Relaxed structures: Fm-3m Cu(100) on Fm-3m YSe(100)

13 cells of Cu(100) on 5 of YSe(100), with [05-1] along [01-3]; the film is strained by −0.2% and −0.2% in the plane and +0.4% along its normal. The learned potential PET-MAD placed the film on the substrate, for up to three pairs of terminations. DFT then relaxed up to 6 Å on each side of the interface, with the rest of the substrate held and the rest of the film rigid, and the same atoms of each slab alone.

The interface (Cu91Se25Y25), relaxed in r2SCAN+rVV10:
141
Lattice="4.0599 8.1197 0 -8.1197 4.0599 0 0 0 38.4" pbc="T T F"
Se -2.03 2.028 6.652
Se -6.09 6.087 6.652
Se -2.03 6.088 6.652
Se 2.03 6.088 6.652
Se -2.03 10.147 6.652
Y -4.06 4.057 7.049
Y 0 4.057 7.049
Y -4.06 8.117 7.049
Y 0 8.117 7.049
Y -4.06 12.176 7.049
Y -2.03 2.024 9.626
Y -6.09 6.083 9.626
Y -2.03 6.083 9.626
Y 2.03 6.083 9.626
Y -2.03 10.143 9.626
Se -4.061 4.055 9.771
Se -0.001 4.055 9.771
Se -4.061 8.115 9.771
Se -0.001 8.115 9.771
Se -4.061 12.175 9.771
Y 0 0 12.563
Se -2.03 2.03 12.563
Y -4.06 4.06 12.563
Y 0 4.06 12.563
Se -6.09 6.09 12.563
Se -2.03 6.09 12.563
Se 2.03 6.09 12.563
Y -4.06 8.12 12.563
Y 0 8.12 12.563
Se -2.03 10.15 12.563
Se -0.001 0.002 15.523
Y -2.037 2.024 15.464
Se -4.06 4.061 15.523
Se -0.001 4.061 15.519
Y -6.084 6.085 15.466
Y -2.038 6.096 15.463
Y 2.034 6.098 15.465
Se -4.062 8.121 15.522
Se -0.002 8.12 15.522
Y -2.032 10.152 15.475
Se -2.028 2.041 18.293
Se -6.102 6.097 18.294
Se -2.023 6.09 18.292
Se 2.024 6.082 18.293
Se -2.03 10.151 18.298
Y -4.078 4.045 18.603
Y -0.003 4.061 18.622
Y -4.049 8.139 18.602
Y -0.016 8.137 18.602
Y -4.043 12.168 18.603
Cu -2.211 2.861 20.992
Cu 2.144 5.27 20.99
Cu -6.948 5.948 20.995
Cu -1.237 6.243 20.988
Cu -5.668 3.765 21.115
Cu -2.517 8.426 21.122
Cu -0.332 9.7 21.117
Cu -3.791 10.609 21.12
Cu -0.985 0.612 21.163
Cu -3.484 5.018 21.169
Cu -4.7 7.173 21.166
Cu 0.92 7.516 21.172
Cu -0.033 4.065 21.26
Cu -0.509 2.33 22.871
Cu -3.932 3.275 22.859
Cu 1.702 3.589 22.872
Cu -7.363 4.227 22.859
Cu -1.766 4.542 22.872
Cu -5.21 5.474 22.878
Cu 0.443 5.799 22.872
Cu -2.975 6.716 22.878
Cu 2.619 7.008 22.878
Cu -0.822 7.964 22.86
Cu -4.255 8.915 22.86
Cu 1.377 9.243 22.877
Cu -2.062 10.156 22.884
Cu -0.969 0.623 24.643
Cu -2.219 2.821 24.646
Cu -5.652 3.752 24.644
Cu -0.033 4.065 24.636
Cu -3.475 5.001 24.642
Cu 2.153 5.31 24.646
Cu -6.908 5.939 24.646
Cu -1.277 6.251 24.646
Cu -4.71 7.189 24.643
Cu 0.903 7.508 24.643
Cu -2.534 8.438 24.644
Cu -0.346 9.684 24.644
Cu -3.779 10.626 24.644
Cu -0.501 2.347 26.425
Cu -3.936 3.284 26.425
Cu 1.685 3.597 26.425
Cu -7.371 4.221 26.425
Cu -1.75 4.534 26.425
Cu -5.185 5.47 26.425
Cu 0.436 5.783 26.425
Cu -2.999 6.72 26.425
Cu 2.622 7.032 26.425
Cu -0.813 7.969 26.425
Cu -4.248 8.906 26.425
Cu 1.373 9.218 26.425
Cu -2.062 10.155 26.425
Cu -0.969 0.631 28.185
Cu -2.218 2.817 28.185
Cu -5.654 3.754 28.185
Cu -0.032 4.066 28.185
Cu -3.468 5.003 28.185
Cu 2.154 5.315 28.185
Cu -6.903 5.94 28.185
Cu -1.282 6.252 28.185
Cu -4.717 7.189 28.185
Cu 0.905 7.502 28.185
Cu -2.531 8.438 28.185
Cu -0.345 9.688 28.185
Cu -3.78 10.624 28.185
Cu -0.503 2.347 29.968
Cu -3.938 3.284 29.968
Cu 1.683 3.596 29.968
Cu -7.373 4.221 29.968
Cu -1.752 4.533 29.968
Cu -5.187 5.47 29.968
Cu 0.434 5.782 29.968
Cu -3.001 6.719 29.968
Cu 2.62 7.032 29.968
Cu -0.815 7.968 29.968
Cu -4.25 8.905 29.968
Cu 1.371 9.218 29.968
Cu -2.064 10.155 29.968
Cu -0.972 0.629 31.692
Cu -2.221 2.815 31.692
Cu -5.657 3.752 31.692
Cu -0.035 4.064 31.692
Cu -3.471 5.001 31.692
Cu 2.151 5.314 31.692
Cu -6.906 5.938 31.692
Cu -1.285 6.251 31.692
Cu -4.72 7.188 31.692
Cu 0.902 7.5 31.692
Cu -2.534 8.437 31.692
Cu -0.348 9.686 31.692
Cu -3.783 10.623 31.692

The strained slab of Fm-3m Cu(100) alone (Cu91), relaxed in r2SCAN+rVV10:
91
Lattice="4.0599 8.1197 0 -8.1197 4.0599 0 0 0 24" pbc="T T F"
Cu -0.969 0.628 6.705
Cu -2.218 2.815 6.705
Cu -5.653 3.751 6.706
Cu -0.032 4.064 6.706
Cu -3.468 5.001 6.706
Cu 2.155 5.311 6.706
Cu -6.902 5.938 6.706
Cu -1.282 6.25 6.706
Cu -4.715 7.186 6.706
Cu 0.905 7.498 6.705
Cu -2.529 8.435 6.707
Cu -0.344 9.684 6.705
Cu -3.779 10.621 6.706
Cu -0.5 2.346 8.438
Cu -3.935 3.282 8.439
Cu 1.686 3.595 8.439
Cu -7.371 4.22 8.438
Cu -1.749 4.532 8.439
Cu -5.185 5.468 8.44
Cu 0.437 5.781 8.439
Cu -2.998 6.718 8.44
Cu 2.623 7.03 8.438
Cu -0.812 7.967 8.44
Cu -4.247 8.904 8.439
Cu 1.374 9.216 8.438
Cu -2.061 10.153 8.439
Cu -0.968 0.628 10.219
Cu -2.217 2.814 10.219
Cu -5.653 3.751 10.22
Cu -0.031 4.063 10.22
Cu -3.466 5 10.22
Cu 2.155 5.313 10.22
Cu -6.902 5.937 10.22
Cu -1.28 6.249 10.22
Cu -4.715 7.186 10.22
Cu 0.906 7.499 10.22
Cu -2.529 8.436 10.22
Cu -0.343 9.685 10.22
Cu -3.779 10.622 10.219
Cu -0.499 2.345 12.002
Cu -3.934 3.282 12.002
Cu 1.687 3.595 12.002
Cu -7.37 4.219 12.002
Cu -1.748 4.531 12.002
Cu -5.184 5.468 12.002
Cu 0.438 5.781 12.002
Cu -2.998 6.717 12.002
Cu 2.624 7.03 12.002
Cu -0.811 7.967 12.002
Cu -4.247 8.904 12.002
Cu 1.375 9.216 12.002
Cu -2.061 10.153 12.002
Cu -0.967 0.629 13.763
Cu -2.217 2.815 13.763
Cu -5.652 3.752 13.763
Cu -0.031 4.064 13.763
Cu -3.466 5.001 13.763
Cu 2.156 5.313 13.763
Cu -6.901 5.938 13.763
Cu -1.28 6.25 13.763
Cu -4.715 7.187 13.763
Cu 0.906 7.499 13.763
Cu -2.529 8.436 13.763
Cu -0.343 9.685 13.763
Cu -3.778 10.622 13.763
Cu -0.501 2.345 15.546
Cu -3.936 3.282 15.546
Cu 1.685 3.594 15.546
Cu -7.372 4.219 15.546
Cu -1.75 4.531 15.546
Cu -5.186 5.468 15.546
Cu 0.436 5.78 15.546
Cu -2.999 6.717 15.546
Cu 2.622 7.029 15.546
Cu -0.813 7.966 15.546
Cu -4.249 8.903 15.546
Cu 1.373 9.216 15.546
Cu -2.063 10.152 15.546
Cu -0.97 0.627 17.269
Cu -2.22 2.813 17.269
Cu -5.655 3.75 17.269
Cu -0.034 4.062 17.269
Cu -3.469 4.999 17.269
Cu 2.153 5.312 17.269
Cu -6.904 5.936 17.269
Cu -1.283 6.248 17.269
Cu -4.718 7.185 17.269
Cu 0.903 7.498 17.269
Cu -2.532 8.435 17.269
Cu -0.346 9.684 17.269
Cu -3.781 10.621 17.269
